Relaxed structures: Co3N

In Co3N, one N atom in 6 was replaced by Se or Br. All runs used one cell of 24 atoms, in which the atoms and the lattice relaxed.

Se substituting for N in Co3N (P6322), 1 in 6, spin-polarized, relaxed in PBEsol (VASP):
{"group": "R32", "cell": {"a": 8.056, "c": 12.656}, "sites": [["Co", "18f", 0.0668, 0.5236, 0.0829], ["Co", "18f", 0.1048, 0.2181, 0.0826], ["Co", "18f", 0.1096, 0.5557, 0.4147], ["N", "6c", 0, 0, 0.1707], ["N", "9d", 0, 0.6746, 0], ["Se", "3b", 0, 0, 0.5]]}

Se substituting for N in Co3N (P6322), 1 in 6, spin-polarized, relaxed in LDA (our DFT code) (doubtful):
{"group": "R32", "cell": {"a": 7.925, "c": 12.61}, "sites": [["Co", "18f", 0.0685, 0.5244, 0.0821], ["Co", "18f", 0.1051, 0.219, 0.083], ["Co", "18f", 0.1083, 0.5545, 0.4153], ["N", "6c", 0, 0, 0.1705], ["N", "9d", 0, 0.6748, 0], ["Se", "3b", 0, 0, 0.5]]}

Se substituting for N in Co3N (P6322), 1 in 6, spin-polarized, relaxed in r2SCAN (our DFT code) (doubtful):
{"group": "R32", "cell": {"a": 8.332, "c": 12.826}, "sites": [["Co", "18f", 0.0532, 0.4772, 0.0843], ["Co", "18f", 0.0895, 0.8714, 0.7512], ["Co", "18f", 0.1002, 0.8887, 0.0788], ["N", "6c", 0, 0, 0.1678], ["N", "9d", 0, 0.6658, 0], ["Se", "3b", 0, 0, 0.5]]}

Br substituting for N in Co3N (P6322), 1 in 6, spin-polarized, relaxed in PBEsol (VASP):
{"group": "R32", "cell": {"a": 8.108, "c": 12.565}, "sites": [["Br", "3b", 0, 0, 0.5], ["Co", "18f", 0.063, 0.5172, 0.0836], ["Co", "18f", 0.1036, 0.2165, 0.0818], ["Co", "18f", 0.108, 0.8851, 0.7479], ["N", "6c", 0, 0, 0.171], ["N", "9d", 0, 0.675, 0]]}

Br substituting for N in Co3N (P6322), 1 in 6, spin-polarized, relaxed in LDA (our DFT code) (doubtful):
{"group": "R32", "cell": {"a": 7.957, "c": 12.568}, "sites": [["Br", "3b", 0, 0, 0.5], ["Co", "18f", 0.0668, 0.5227, 0.0823], ["Co", "18f", 0.1046, 0.2179, 0.0826], ["Co", "18f", 0.1084, 0.5552, 0.4152], ["N", "6c", 0, 0, 0.1709], ["N", "9d", 0, 0.6751, 0]]}

Br substituting for N in Co3N (P6322), 1 in 6, spin-polarized, relaxed in r2SCAN (our DFT code) (doubtful):
{"group": "R32", "cell": {"a": 8.373, "c": 12.874}, "sites": [["Br", "3b", 0, 0, 0.5], ["Co", "18f", 0.0477, 0.4704, 0.0841], ["Co", "18f", 0.0869, 0.8697, 0.7516], ["Co", "18f", 0.0973, 0.8864, 0.0787], ["N", "6c", 0, 0, 0.1672], ["N", "9d", 0, 0.6641, 0]]}

Br substituting for N in Co3N (P6322), 1 in 6, spin-polarized, relaxed in HISS (our DFT code) (doubtful):
{"group": "R32", "cell": {"a": 8.626, "c": 13.663}, "sites": [["Br", "3b", 0, 0, 0.5], ["Co", "18f", 0.0514, 0.4898, 0.0825], ["Co", "18f", 0.0841, 0.8751, 0.7458], ["Co", "18f", 0.0962, 0.2192, 0.0814], ["N", "6c", 0, 0, 0.166], ["N", "9d", 0, 0.6761, 0]]}
